Relaxed structures from a DFT study of Sn on Se's site in free-standing monolayer SnSe (puckered)

They can include metastable forms and reference structures, such as a clean host or a free molecule. Learned potentials proposed many of the starting structures, and made any amorphous part.

A slab (Se49Sn51, charge -1, net moment 1 μB), relaxed in r2SCAN+rVV10:
100
Lattice="20.8404 0 0 0 22.4615 0 0 0 19" pbc="T T F"
Sn 8.322 13.504 7.84
Sn 12.519 13.506 7.841
Sn 8.341 17.981 7.824
Sn 12.499 17.982 7.825
Sn -0.001 22.376 7.777
Sn 8.336 0.064 7.947
Sn 12.505 0.064 7.949
Sn 8.338 9.02 7.907
Sn 12.502 9.019 7.908
Sn 0 13.509 7.887
Sn 4.158 13.497 7.866
Sn 16.682 13.497 7.866
Sn 0 18.004 7.853
Sn 4.18 18.018 7.882
Sn 16.66 18.019 7.882
Sn 4.185 0.072 7.978
Sn 16.655 0.071 7.979
Sn 8.312 4.543 7.993
Sn 12.528 4.543 7.994
Sn 0 8.972 7.982
Sn 4.142 8.991 7.956
Sn 16.697 8.992 7.956
Sn 4.098 4.491 8.054
Sn 16.742 4.491 8.055
Se 6.23 11.629 8.123
Se 14.61 11.63 8.124
Se 10.42 11.651 8.097
Se 2.084 16.15 8.099
Se 6.27 16.121 8.069
Se 10.42 16.108 8.056
Se 14.569 16.12 8.069
Se 18.757 16.15 8.099
Se 2.125 20.593 8.06
Se 18.714 20.592 8.062
Se 10.42 20.66 8.146
Se 10.42 2.697 8.223
Sn -0.001 4.426 8.174
Se 10.42 7.142 8.195
Se 6.255 7.17 8.202
Se 14.585 7.17 8.203
Se 2.076 11.643 8.159
Se 18.764 11.643 8.159
Se 6.267 20.65 8.158
Se 14.572 20.649 8.16
Se 6.233 2.667 8.278
Se 14.607 2.666 8.28
Se 2.066 7.122 8.297
Se 18.773 7.122 8.295
Se 2.091 2.622 8.549
Se 18.748 2.621 8.548
Se 0 13.925 10.539
Se 4.168 13.925 10.52
Se 8.326 13.899 10.491
Se 12.514 13.899 10.492
Se 16.672 13.926 10.52
Se 4.192 18.339 10.538
Se 8.361 18.333 10.486
Se 12.479 18.333 10.487
Se 16.647 18.338 10.539
Se 0 18.384 10.518
Sn 0 0.365 10.638
Se 8.359 0.409 10.618
Se 12.48 0.408 10.619
Se 8.333 4.933 10.649
Se 12.507 4.933 10.65
Se 0 9.445 10.63
Se 4.17 9.44 10.605
Se 16.67 9.44 10.605
Se 8.349 9.456 10.556
Se 12.491 9.456 10.557
Se 4.25 0.297 10.664
Se 16.591 0.298 10.666
Se 4.213 4.98 10.686
Se 16.627 4.98 10.688
Sn 10.42 15.748 10.733
Sn 6.232 15.822 10.745
Sn 14.61 15.824 10.744
Sn 1.951 20.37 10.721
Sn 18.891 20.371 10.722
Se 0 4.907 10.808
Sn 2.085 11.306 10.831
Sn 6.263 11.308 10.796
Sn 10.42 11.346 10.772
Sn 14.577 11.308 10.797
Sn 18.755 11.306 10.831
Sn 2.096 15.797 10.767
Sn 18.745 15.797 10.768
Sn 6.242 20.179 10.815
Sn 10.42 20.201 10.793
Sn 14.599 20.179 10.817
Sn 6.258 2.226 10.929
Sn 14.582 2.225 10.931
Sn 10.42 2.29 10.881
Sn 6.261 6.834 10.877
Sn 10.42 6.793 10.865
Sn 14.58 6.834 10.878
Sn 2.088 6.774 10.971
Sn 18.752 6.773 10.969
Sn 2.213 2.157 11.223
Sn 18.627 2.158 11.223

A slab (Se49Sn51, charge -1, net moment 1 μB), relaxed in r2SCAN+rVV10:
100
Lattice="20.8404 0 0 0 22.4615 0 0 0 19" pbc="T T F"
Sn 4.18 0.04 7.742
Sn 8.333 0.036 7.728
Sn 12.502 0.025 7.733
Sn 0.026 4.456 7.75
Sn 4.139 4.507 7.74
Sn 8.326 4.538 7.722
Sn 12.512 4.535 7.716
Sn 4.158 9.016 7.697
Sn 8.347 9.044 7.677
Sn 12.523 9.026 7.708
Sn 16.694 9.012 7.707
Sn 20.836 9.001 7.711
Sn 4.157 13.521 7.691
Sn 8.33 13.512 7.69
Sn 12.52 13.534 7.678
Sn 16.678 13.538 7.697
Sn 20.838 13.536 7.706
Sn 8.328 17.997 7.701
Sn 12.493 17.969 7.686
Sn 20.832 18.045 7.722
Sn 16.665 22.445 7.727
Sn 16.705 4.491 7.753
Sn 4.149 18.06 7.767
Sn 16.682 18.051 7.755
Se 2.102 20.633 7.84
Se 18.765 2.588 7.898
Se 6.261 7.182 7.918
Se 10.435 7.166 7.941
Se 6.23 11.641 7.925
Se 10.415 11.643 7.902
Se 2.074 11.658 7.941
Se 14.611 11.663 7.932
Se 18.761 11.665 7.943
Se 6.24 16.148 7.926
Se 10.397 16.109 7.93
Se 14.554 16.11 7.896
Se 18.768 16.163 7.944
Se 18.724 20.601 7.902
Se 2.096 2.609 7.971
Se 6.25 2.669 7.985
Se 10.421 2.678 7.963
Se 14.588 2.663 7.966
Se 2.069 7.143 7.964
Se 14.612 7.146 7.952
Se 18.762 7.139 7.975
Se 2.082 16.166 7.952
Se 6.27 20.618 7.98
Se 10.412 20.636 7.967
Se 14.555 20.595 7.978
Sn 0.013 0.102 8.277
Se 8.346 9.427 10.336
Se 8.312 13.873 10.349
Se 12.494 13.868 10.332
Se 4.212 0.359 10.421
Se 8.347 0.428 10.389
Se 12.488 0.426 10.39
Se 16.63 0.388 10.407
Se 0.001 4.856 10.416
Se 8.339 4.941 10.375
Se 12.514 4.928 10.378
Se 16.699 4.871 10.421
Se 4.2 4.962 10.388
Se 4.157 9.404 10.357
Se 12.522 9.426 10.361
Se 16.678 9.417 10.364
Se 20.835 9.418 10.37
Se 0.002 13.905 10.366
Se 4.16 13.906 10.354
Se 16.686 13.929 10.357
Se 12.463 18.338 10.358
Se 16.579 18.254 10.41
Se 0.015 18.407 10.39
Se 4.183 18.366 10.438
Se 8.346 18.357 10.369
Sn 2.006 20.338 10.487
Sn 18.776 2.112 10.562
Sn 6.241 2.263 10.648
Sn 10.417 2.299 10.628
Sn 14.573 2.281 10.629
Sn 2.077 6.749 10.633
Sn 18.787 6.73 10.64
Sn 6.248 6.828 10.592
Sn 10.421 6.798 10.607
Sn 14.628 6.766 10.616
Sn 2.078 11.276 10.605
Sn 6.256 11.272 10.591
Sn 10.439 11.316 10.573
Sn 14.596 11.296 10.598
Sn 18.757 11.283 10.608
Sn 10.424 15.71 10.597
Sn 2.083 15.778 10.612
Sn 6.229 15.788 10.589
Sn 14.63 15.84 10.577
Sn 18.756 15.795 10.606
Sn 6.252 20.221 10.645
Sn 10.411 20.226 10.624
Sn 14.585 20.151 10.638
Sn 18.867 20.402 10.589
Sn 2.138 2.221 10.698
Sn 0.067 0.192 11.323

A slab (Se49Sn51, charge -2), relaxed in r2SCAN+rVV10:
100
Lattice="20.8404 0 0 0 22.4615 0 0 0 19" pbc="T T F"
Sn 8.329 9.049 7.627
Sn 12.508 9.049 7.627
Sn 8.311 13.521 7.598
Sn 12.526 13.521 7.598
Sn 8.334 17.963 7.642
Sn 12.503 17.963 7.643
Sn 8.327 0.037 7.74
Sn 12.51 0.037 7.74
Sn 8.312 4.535 7.715
Sn 12.525 4.535 7.715
Sn -0.002 8.986 7.704
Sn 4.136 9.002 7.676
Sn 16.701 9.002 7.676
Sn -0.002 13.561 7.69
Sn 4.144 13.553 7.657
Sn 16.692 13.553 7.657
Sn -0.001 4.4 7.828
Sn 4.105 4.47 7.777
Sn 16.732 4.47 7.778
Se 10.419 11.637 7.801
Sn 4.133 18.089 7.765
Sn 16.704 18.089 7.764
Sn 20.838 18.104 7.784
Sn 4.165 22.453 7.798
Sn 16.673 22.454 7.799
Se 6.24 7.174 7.897
Se 10.418 7.182 7.893
Se 14.597 7.174 7.897
Se 2.068 11.679 7.911
Se 6.195 11.656 7.859
Se 14.642 11.655 7.86
Se 18.769 11.679 7.911
Se 6.272 16.121 7.854
Se 10.419 16.082 7.859
Se 14.564 16.121 7.855
Se 2.062 16.194 7.942
Se 18.775 16.193 7.942
Se 10.418 20.655 7.948
Se 6.244 2.668 8.007
Se 10.419 2.685 7.962
Se 14.593 2.668 8.008
Se 2.058 7.127 7.979
Se 18.779 7.127 7.979
Se 2.125 20.594 7.965
Se 6.294 20.596 7.979
Se 14.544 20.596 7.979
Se 18.712 20.594 7.966
Se 2.084 2.568 8.065
Se 18.754 2.569 8.065
Sn -0.002 0.079 8.436
Se 8.331 13.836 10.246
Se 12.506 13.835 10.247
Se 4.154 9.426 10.325
Se 16.683 9.426 10.325
Se 8.33 9.459 10.271
Se 12.507 9.459 10.271
Se -0.002 13.92 10.348
Se 4.157 13.934 10.314
Se 16.68 13.934 10.314
Se 8.384 18.316 10.309
Se 12.453 18.317 10.31
Se 8.356 0.431 10.397
Se 12.481 0.431 10.398
Se 4.197 4.967 10.413
Se 8.34 4.969 10.358
Se 12.497 4.969 10.358
Se 16.64 4.967 10.414
Se -0.002 9.442 10.354
Se 4.278 18.242 10.418
Se 16.559 18.242 10.418
Se 4.251 0.339 10.467
Se 16.587 0.341 10.468
Se -0.001 4.862 10.482
Sn 6.253 11.309 10.525
Sn 14.584 11.308 10.526
Sn 10.418 11.377 10.477
Sn 10.419 15.666 10.522
Sn 6.206 15.849 10.53
Sn 14.631 15.849 10.531
Se -0.002 18.386 10.461
Sn 10.419 2.307 10.623
Sn 2.071 6.75 10.648
Sn 18.767 6.749 10.648
Sn 6.245 6.844 10.57
Sn 10.418 6.838 10.561
Sn 14.592 6.845 10.57
Sn 2.081 11.3 10.57
Sn 18.756 11.3 10.57
Sn 2.086 15.806 10.596
Sn 18.751 15.806 10.596
Sn 6.259 20.146 10.634
Sn 14.578 20.146 10.635
Sn 10.418 20.198 10.594
Sn 6.244 2.255 10.667
Sn 14.592 2.255 10.668
Sn 1.927 20.407 10.663
Sn 18.909 20.406 10.664
Sn 2.121 2.172 10.794
Sn 18.717 2.173 10.794
Sn -0.002 0.211 11.402

A slab (Se49Sn51, charge -2), relaxed in r2SCAN+rVV10:
100
Lattice="20.8404 0 0 0 22.4615 0 0 0 19" pbc="T T F"
Sn 0 22.286 7.74
Sn 8.313 13.511 7.912
Sn 12.526 13.51 7.911
Sn 8.333 17.965 7.938
Sn 12.506 17.965 7.938
Sn 4.136 8.999 8.03
Sn 8.332 9.046 7.963
Sn 12.508 9.045 7.963
Sn 16.704 9 8.029
Sn 4.144 13.541 7.984
Sn 16.696 13.54 7.985
Sn 0.001 13.556 8.028
Sn 4.142 18.055 8.018
Sn 16.698 18.051 8.019
Sn 8.32 0.05 8.054
Sn 12.519 0.049 8.053
Sn 4.098 4.472 8.104
Sn 8.303 4.531 8.051
Sn 12.536 4.531 8.051
Sn 16.742 4.47 8.104
Sn 0 8.985 8.065
Se 10.419 11.633 8.145
Sn 0 18.095 8.094
Sn 4.128 22.454 8.14
Sn 16.711 22.454 8.139
Sn 0.001 4.387 8.224
Se 10.42 7.175 8.23
Se 14.639 11.65 8.192
Se 6.2 11.651 8.191
Se 6.278 16.106 8.162
Se 10.42 16.095 8.151
Se 14.562 16.106 8.161
Se 10.419 20.66 8.247
Se 10.42 2.692 8.293
Se 6.245 7.182 8.262
Se 14.595 7.183 8.261
Se 2.067 11.671 8.263
Se 18.773 11.672 8.262
Se 2.059 16.185 8.281
Se 18.782 16.182 8.281
Se 6.273 20.623 8.295
Se 14.567 20.621 8.295
Se 6.237 2.659 8.356
Se 14.602 2.658 8.355
Se 2.058 7.128 8.355
Se 18.781 7.127 8.354
Se 2.125 20.55 8.496
Se 18.716 20.554 8.498
Se 2.107 2.606 8.589
Se 18.734 2.604 8.585
Sn 0.001 0.283 10.557
Se 8.339 9.466 10.606
Se 12.501 9.467 10.607
Se 4.169 13.934 10.638
Se 8.333 13.859 10.556
Se 12.507 13.858 10.554
Se 16.672 13.934 10.638
Se 8.379 18.321 10.599
Se 12.462 18.321 10.6
Se 8.362 0.422 10.715
Se 12.478 0.422 10.714
Se 4.211 4.972 10.737
Se 8.343 4.963 10.695
Se 12.498 4.963 10.695
Se 16.629 4.972 10.736
Se 0 9.445 10.714
Se 4.162 9.439 10.677
Se 16.678 9.439 10.676
Se 0 13.933 10.684
Se 4.26 18.264 10.663
Se 16.579 18.261 10.663
Se 4.272 0.331 10.798
Se 16.568 0.33 10.797
Sn 10.42 11.381 10.82
Sn 10.421 15.688 10.82
Sn 6.209 15.862 10.841
Sn 14.634 15.864 10.84
Se 0 18.354 10.781
Se 0 4.893 10.855
Sn 6.253 6.84 10.93
Sn 10.42 6.832 10.896
Sn 14.587 6.839 10.93
Sn 2.084 11.305 10.924
Sn 6.263 11.318 10.86
Sn 14.578 11.319 10.861
Sn 18.756 11.305 10.923
Sn 2.099 15.809 10.939
Sn 18.743 15.809 10.939
Sn 6.245 20.141 10.945
Sn 14.595 20.141 10.945
Sn 10.42 20.202 10.89
Sn 6.256 2.251 11.014
Sn 10.42 2.298 10.953
Sn 14.585 2.251 11.013
Sn 2.087 6.755 11.021
Sn 18.753 6.755 11.02
Sn 1.859 20.402 11.188
Sn 18.988 20.408 11.19
Sn 2.138 2.117 11.26
Sn 18.703 2.116 11.258

A slab (Se49Sn51, charge -2), relaxed in HSE06:
100
Lattice="20.9809 0 0 0 22.5508 0 0 0 19" pbc="T T F"
Sn 8.387 9.061 7.631
Sn 12.594 9.062 7.631
Sn 8.373 13.551 7.614
Sn 12.609 13.552 7.614
Sn 8.385 0.014 7.736
Sn 12.597 0.014 7.735
Sn 8.37 4.53 7.71
Sn 12.611 4.53 7.709
Sn 0 9 7.7
Sn 4.169 9.015 7.674
Sn 16.812 9.017 7.674
Se 10.49 11.656 7.735
Sn 0 13.593 7.694
Sn 4.177 13.584 7.665
Sn 16.804 13.585 7.664
Sn 8.393 18.012 7.654
Sn 12.589 18.012 7.654
Sn 0 4.399 7.817
Sn 4.136 4.468 7.771
Sn 16.844 4.469 7.77
Se 6.282 7.175 7.83
Se 10.491 7.186 7.827
Se 14.699 7.176 7.83
Se 2.084 11.703 7.843
Se 6.238 11.679 7.796
Se 14.744 11.68 7.796
Se 18.897 11.704 7.842
Se 10.491 16.123 7.795
Se 6.314 16.169 7.792
Se 14.667 16.168 7.791
Sn 4.164 18.141 7.77
Sn 16.819 18.142 7.769
Sn 0.001 18.159 7.779
Sn 4.189 22.521 7.792
Sn 16.793 22.521 7.79
Se 6.287 2.654 7.938
Se 10.491 2.67 7.892
Se 14.694 2.655 7.938
Se 2.075 7.132 7.908
Se 18.906 7.133 7.908
Se 2.076 16.241 7.876
Se 18.907 16.242 7.875
Se 2.133 20.666 7.917
Se 6.334 20.658 7.91
Se 10.491 20.715 7.88
Se 14.648 20.658 7.909
Se 18.848 20.665 7.916
Se 2.097 2.558 8.009
Se 18.883 2.559 8.009
Sn 0.001 0.073 8.401
Se 4.182 9.435 10.323
Se 16.799 9.436 10.323
Se 0 9.454 10.349
Se 8.384 9.467 10.275
Se 12.598 9.468 10.275
Se 8.393 13.86 10.262
Se 12.588 13.859 10.262
Se 4.183 13.969 10.321
Se 16.799 13.97 10.321
Se 8.441 18.371 10.32
Se 12.541 18.372 10.32
Se 8.414 0.41 10.392
Se 12.568 0.41 10.391
Se 4.225 4.962 10.405
Se 8.399 4.962 10.352
Se 12.583 4.963 10.351
Se 16.755 4.962 10.404
Sn 10.491 11.4 10.411
Se 0 13.951 10.352
Se 4.314 18.293 10.421
Se 16.667 18.292 10.42
Se 4.28 0.325 10.457
Se 16.701 0.325 10.455
Se 0 4.867 10.465
Sn 6.287 6.845 10.502
Sn 10.491 6.836 10.493
Sn 14.694 6.846 10.502
Sn 2.096 11.319 10.5
Sn 6.3 11.324 10.459
Sn 14.682 11.325 10.459
Sn 18.885 11.32 10.5
Sn 10.491 15.696 10.457
Sn 2.102 15.846 10.529
Sn 18.88 15.847 10.527
Sn 6.242 15.897 10.467
Sn 14.74 15.899 10.466
Se 0 18.444 10.454
Sn 10.491 20.262 10.526
Sn 6.288 2.243 10.597
Sn 14.693 2.244 10.597
Sn 10.491 2.294 10.553
Sn 2.088 6.757 10.576
Sn 18.893 6.757 10.576
Sn 6.302 20.207 10.567
Sn 14.68 20.207 10.566
Sn 1.923 20.479 10.609
Sn 19.059 20.479 10.608
Sn 2.139 2.167 10.731
Sn 18.842 2.167 10.731
Sn 0 0.21 11.386

A slab (Se49Sn51, charge -2), relaxed in HSE06:
100
Lattice="20.9809 0 0 0 22.5508 0 0 0 19" pbc="T T F"
Sn -0.001 22.367 7.745
Sn 8.391 9.062 8.038
Sn 12.59 9.062 8.038
Sn 8.372 13.545 7.998
Sn 12.609 13.545 7.998
Sn 8.394 18.017 8.034
Sn 12.588 18.016 8.033
Sn 8.379 0.028 8.145
Sn 12.604 0.028 8.145
Sn 8.363 4.526 8.13
Sn 12.619 4.526 8.13
Sn 0 9.002 8.128
Sn 4.17 9.017 8.096
Sn 16.811 9.018 8.096
Se 10.49 11.655 8.146
Sn 0 13.592 8.101
Sn 4.176 13.577 8.062
Sn 16.805 13.577 8.062
Sn 4.177 18.105 8.116
Sn 16.804 18.104 8.114
Sn 4.132 4.477 8.172
Sn 16.85 4.476 8.173
Se 10.491 7.182 8.238
Se 6.242 11.676 8.196
Se 14.739 11.676 8.196
Se 10.49 16.137 8.17
Se 6.325 16.151 8.177
Se 14.655 16.15 8.177
Sn 0 18.146 8.195
Sn 4.165 22.53 8.229
Sn 16.817 22.529 8.228
Se 10.491 2.676 8.31
Sn 0.001 4.401 8.296
Se 2.075 7.137 8.348
Se 18.907 7.137 8.348
Se 6.29 7.189 8.261
Se 14.691 7.189 8.261
Se 2.084 11.699 8.258
Se 18.898 11.699 8.258
Se 2.074 16.226 8.286
Se 18.908 16.226 8.285
Se 6.314 20.683 8.315
Se 10.491 20.723 8.275
Se 14.668 20.683 8.314
Se 6.283 2.648 8.368
Se 14.699 2.648 8.368
Se 2.137 20.621 8.484
Se 18.844 20.62 8.486
Se 2.124 2.606 8.585
Se 18.859 2.605 8.585
Sn 0.001 0.28 10.562
Se 8.395 13.877 10.642
Se 12.586 13.877 10.641
Se 4.192 9.453 10.742
Se 8.394 9.48 10.68
Se 12.588 9.48 10.68
Se 16.79 9.453 10.742
Se 4.196 13.964 10.717
Se 16.785 13.964 10.717
Se 8.439 18.369 10.697
Se 12.542 18.369 10.696
Se 8.417 0.406 10.804
Se 12.565 0.406 10.803
Se 4.239 4.979 10.804
Se 8.401 4.964 10.771
Se 12.581 4.964 10.771
Se 16.743 4.979 10.805
Se 0 9.463 10.776
Sn 10.491 11.406 10.821
Se 0 13.957 10.758
Sn 10.491 15.715 10.836
Se 4.305 18.296 10.761
Se 16.676 18.295 10.759
Se 4.303 0.315 10.885
Se 16.679 0.316 10.885
Se 0.001 4.909 10.923
Sn 10.491 6.839 10.905
Sn 6.293 6.85 10.93
Sn 14.688 6.85 10.93
Sn 2.098 11.331 10.917
Sn 6.307 11.337 10.863
Sn 14.674 11.338 10.862
Sn 18.883 11.331 10.917
Sn 2.114 15.845 10.94
Sn 18.867 15.845 10.94
Sn 6.247 15.905 10.854
Sn 14.735 15.906 10.853
Se 0 18.408 10.879
Sn 10.491 20.263 10.916
Sn 6.297 2.245 11.027
Sn 14.685 2.245 11.027
Sn 10.491 2.289 10.97
Sn 2.103 6.775 11.016
Sn 18.879 6.774 11.016
Sn 6.291 20.195 10.964
Sn 14.691 20.194 10.963
Sn 1.86 20.482 11.172
Sn 19.123 20.482 11.173
Sn 2.153 2.118 11.255
Sn 18.829 2.118 11.255

A slab (Se49Sn51, charge +2), relaxed in HSE06:
100
Lattice="20.9809 0 0 0 22.5508 0 0 0 19" pbc="T T F"
Se 18.909 2.774 7.576
Sn 20.893 22.402 7.572
Sn 16.68 22.527 7.675
Sn 0.01 17.99 7.814
Se 18.786 20.603 7.83
Sn 12.523 0.043 7.891
Sn 0.13 4.517 7.943
Sn 12.563 4.595 7.914
Sn 16.763 4.62 7.881
Sn 16.848 9.041 7.907
Sn 0.01 13.534 7.905
Sn 12.599 13.534 7.943
Sn 16.786 13.554 7.905
Sn 16.755 18.006 7.852
Sn 12.554 18.055 7.916
Sn 8.359 0.054 7.994
Se 14.653 2.731 8.047
Sn 8.446 4.577 8.016
Sn 4.171 9.087 7.983
Sn 8.435 9.108 8.013
Sn 12.61 9.083 7.993
Sn 20.976 9.075 7.966
Sn 4.184 13.557 7.968
Sn 8.377 13.558 8.015
Sn 4.224 18.055 7.968
Sn 8.383 18.079 7.977
Sn 4.153 0.162 8.112
Se 14.744 7.16 8.146
Se 14.666 11.678 8.142
Se 18.889 11.691 8.138
Se 14.63 16.146 8.12
Se 2.137 16.184 8.134
Se 18.876 16.154 8.07
Se 2.114 20.711 8.067
Se 14.654 20.701 8.057
Se 10.515 2.687 8.209
Sn 4.388 4.779 8.152
Se 6.193 7.051 8.195
Se 18.909 7.125 8.161
Se 2.111 7.243 8.214
Se 10.479 7.245 8.193
Se 2.103 11.647 8.178
Se 10.481 11.557 8.156
Se 6.306 11.712 8.21
Se 6.314 16.142 8.203
Se 10.459 16.216 8.192
Se 10.441 20.712 8.155
Se 6.308 2.768 8.283
Se 6.218 20.804 8.27
Se 1.685 2.308 8.8
Sn 18.756 2.324 10.138
Se 16.803 0.506 10.352
Sn 0.2 0.661 10.47
Se 20.938 18.443 10.48
Se 16.824 18.477 10.524
Sn 18.891 20.35 10.499
Se 12.606 0.392 10.563
Se 17.201 4.454 10.61
Se 0.026 4.974 10.602
Se 12.598 5.02 10.601
Se 20.943 9.423 10.641
Se 16.807 9.477 10.567
Se -0.002 13.941 10.572
Se 4.18 13.935 10.648
Se 12.558 13.912 10.61
Se 16.771 13.941 10.578
Se 8.379 18.459 10.645
Se 12.617 18.483 10.587
Se 8.416 0.432 10.674
Sn 14.646 2.331 10.71
Se 8.416 4.951 10.691
Se 12.707 9.332 10.702
Se 4.194 9.446 10.658
Se 8.35 9.426 10.682
Se 8.443 13.894 10.696
Se 4.161 18.461 10.653
Sn 2.059 20.279 10.71
Sn 14.681 20.336 10.739
Se 4.241 0.451 10.824
Se 4.186 4.989 10.807
Sn 18.936 6.742 10.834
Sn 14.502 7.031 10.799
Sn 10.444 11.305 10.824
Sn 14.767 11.342 10.823
Sn 18.882 11.347 10.821
Sn 2.08 15.81 10.815
Sn 14.665 15.795 10.793
Sn 18.884 15.819 10.757
Sn 10.491 20.336 10.83
Sn 10.523 2.278 10.873
Sn 6.329 6.843 10.908
Sn 10.466 6.84 10.877
Sn 2.071 6.9 10.892
Sn 2.068 11.307 10.855
Sn 6.246 11.34 10.883
Sn 6.296 15.779 10.869
Sn 10.5 15.816 10.865
Sn 6.298 20.328 10.924
Sn 6.378 2.32 10.956
Sn 2.412 2.442 11.428

A slab (Se49Sn51, charge +2), relaxed in HSE06:
100
Lattice="20.9809 0 0 0 22.5508 0 0 0 19" pbc="T T F"
Sn 19.828 0.413 7.36
Sn 16.511 0.077 8.543
Sn 12.496 0.002 8.645
Sn 4.425 0.069 8.634
Sn 0.074 4.598 8.617
Sn 16.597 4.661 8.597
Sn 0.036 18.047 8.577
Sn 16.794 18.051 8.587
Se 18.912 2.681 8.747
Sn 8.458 4.597 8.713
Sn 12.487 4.625 8.681
Sn 16.847 9.039 8.669
Sn 0.025 9.052 8.674
Sn 4.188 9.06 8.705
Sn 12.582 9.089 8.749
Sn 0.02 13.527 8.653
Sn 4.191 13.546 8.705
Sn 12.64 13.53 8.73
Sn 16.819 13.536 8.669
Sn 4.257 18.02 8.718
Sn 8.433 18.011 8.718
Sn 12.594 18.023 8.705
Se 18.684 20.845 8.671
Sn 8.441 22.547 8.707
Se 2.143 2.606 8.805
Sn 4.39 4.671 8.773
Sn 8.38 9.092 8.758
Sn 8.411 13.525 8.755
Se 18.919 16.213 8.841
Se 2.229 20.874 8.841
Se 6.371 2.743 8.934
Se 14.573 2.772 8.85
Se 14.765 7.102 8.89
Se 18.918 7.14 8.864
Se 2.12 7.169 8.905
Se 10.545 11.585 8.931
Se 2.108 11.654 8.919
Se 6.302 11.691 8.949
Se 14.719 11.666 8.925
Se 18.907 11.658 8.889
Se 6.317 16.13 8.934
Se 2.121 16.197 8.876
Se 14.721 16.182 8.918
Se 10.478 20.648 8.922
Se 14.589 20.679 8.859
Se 10.487 2.692 8.956
Se 6.254 7.124 8.954
Se 10.479 7.26 8.954
Se 10.511 16.144 8.966
Se 6.37 20.666 8.952
Sn 0.663 0.38 9.599
Se 16.673 0.533 11.204
Se 0.017 18.563 11.219
Se 12.561 0.39 11.316
Se 4.312 0.464 11.32
Se 16.93 4.73 11.296
Se 0.038 4.896 11.281
Se 16.838 9.41 11.337
Se 0.005 13.943 11.319
Se 16.838 13.942 11.338
Se 16.902 18.586 11.253
Se 8.421 0.4 11.378
Sn 18.627 2.489 11.436
Se 4.175 4.863 11.441
Se 8.409 4.963 11.394
Se 12.553 5.016 11.367
Se 12.704 9.346 11.436
Se 0.004 9.388 11.352
Se 4.186 9.42 11.378
Se 8.364 9.436 11.434
Se 4.174 13.938 11.381
Se 8.44 13.873 11.43
Se 12.64 13.913 11.403
Se 4.206 18.431 11.39
Se 8.414 18.402 11.394
Se 12.627 18.433 11.376
Sn 18.921 20.457 11.361
Sn 2.23 2.248 11.501
Sn 14.561 2.342 11.525
Sn 18.95 6.759 11.53
Sn 18.921 15.834 11.525
Sn 2.196 20.338 11.51
Sn 14.685 20.346 11.542
Sn 6.391 2.329 11.614
Sn 10.488 2.261 11.622
Sn 2.099 6.802 11.58
Sn 6.295 6.784 11.64
Sn 10.451 6.864 11.637
Sn 14.569 6.898 11.555
Sn 2.086 11.283 11.594
Sn 6.25 11.318 11.624
Sn 10.488 11.273 11.601
Sn 14.784 11.293 11.599
Sn 18.916 11.295 11.568
Sn 2.084 15.815 11.558
Sn 6.31 15.753 11.612
Sn 10.534 15.777 11.637
Sn 14.728 15.785 11.587
Sn 6.357 20.282 11.625
Sn 10.515 20.28 11.606

A slab (Se49Sn51, charge +1, net moment 1 μB), relaxed in HSE06:
100
Lattice="20.9809 0 0 0 22.5508 0 0 0 19" pbc="T T F"
Sn 20.937 22.402 7.559
Sn 16.727 0.052 7.786
Sn 0.015 17.982 7.757
Sn 16.773 18.035 7.844
Se 18.819 20.628 7.812
Sn 12.558 0.053 7.896
Sn 12.587 4.551 7.936
Sn 16.757 4.634 7.906
Sn 16.818 9.033 7.932
Sn 0.009 13.519 7.895
Sn 4.205 13.53 7.928
Sn 12.574 13.523 7.914
Sn 16.779 13.536 7.889
Sn 4.216 18.058 7.889
Sn 8.395 18.069 7.907
Sn 12.577 18.059 7.879
Se 2.154 20.688 7.906
Sn 4.191 0.138 8.039
Sn 8.385 0.051 7.968
Se 18.862 2.763 7.989
Sn 8.44 4.582 8.042
Sn 4.155 9.049 8.022
Sn 8.418 9.039 8.012
Sn 12.606 9.073 7.982
Sn 20.975 9.056 7.993
Sn 8.372 13.549 7.954
Se 18.877 16.159 8.026
Se 14.684 2.689 8.075
Sn 0.076 4.472 8.101
Se 10.449 11.617 8.126
Se 14.668 11.67 8.114
Se 18.881 11.671 8.125
Se 2.128 16.164 8.062
Se 6.302 16.177 8.112
Se 10.484 16.202 8.109
Se 14.663 16.17 8.086
Se 10.465 20.722 8.113
Se 14.68 20.731 8.05
Se 10.502 2.675 8.187
Sn 4.329 4.721 8.219
Se 6.191 7.039 8.205
Se 18.903 7.146 8.195
Se 10.492 7.192 8.19
Se 14.695 7.181 8.151
Se 2.11 11.648 8.151
Se 6.306 11.671 8.179
Se 6.258 20.77 8.183
Se 6.299 2.76 8.29
Se 2.09 7.204 8.272
Se 1.765 2.312 8.799
Sn 0.252 0.576 10.433
Se 20.967 18.442 10.415
Se 16.802 0.423 10.468
Se 12.623 18.47 10.544
Se 16.858 18.504 10.515
Sn 18.938 20.367 10.463
Se 8.424 0.407 10.647
Se 12.606 0.388 10.57
Sn 18.779 2.341 10.602
Se 12.62 4.919 10.614
Se 16.813 4.87 10.61
Se 16.776 9.456 10.59
Se 4.193 13.944 10.593
Se 12.566 13.919 10.578
Se 20.978 13.942 10.552
Se 8.398 13.965 10.619
Se 16.778 13.954 10.553
Se 8.404 18.427 10.575
Se 4.153 18.471 10.567
Sn 2.047 20.33 10.554
Sn 14.683 2.284 10.737
Se 8.432 4.947 10.713
Se 20.935 4.958 10.741
Se 8.369 9.393 10.662
Se 12.605 9.442 10.65
Se 4.2 9.45 10.684
Se 20.959 9.458 10.656
Sn 2.096 15.815 10.742
Sn 18.887 15.827 10.709
Sn 14.704 20.348 10.723
Se 4.294 0.354 10.759
Sn 10.531 2.275 10.848
Sn 14.711 6.779 10.811
Sn 2.086 11.333 10.832
Sn 10.499 11.294 10.805
Sn 14.703 11.332 10.795
Sn 18.861 11.334 10.806
Sn 6.29 15.83 10.781
Sn 10.484 15.833 10.784
Sn 14.668 15.798 10.751
Sn 6.302 20.299 10.835
Sn 10.506 20.311 10.779
Sn 6.379 2.268 10.944
Se 4.19 4.989 10.858
Sn 6.337 6.839 10.916
Sn 10.535 6.808 10.868
Sn 18.87 6.816 10.874
Sn 2.045 6.86 10.948
Sn 6.289 11.318 10.851
Sn 2.428 2.281 11.441
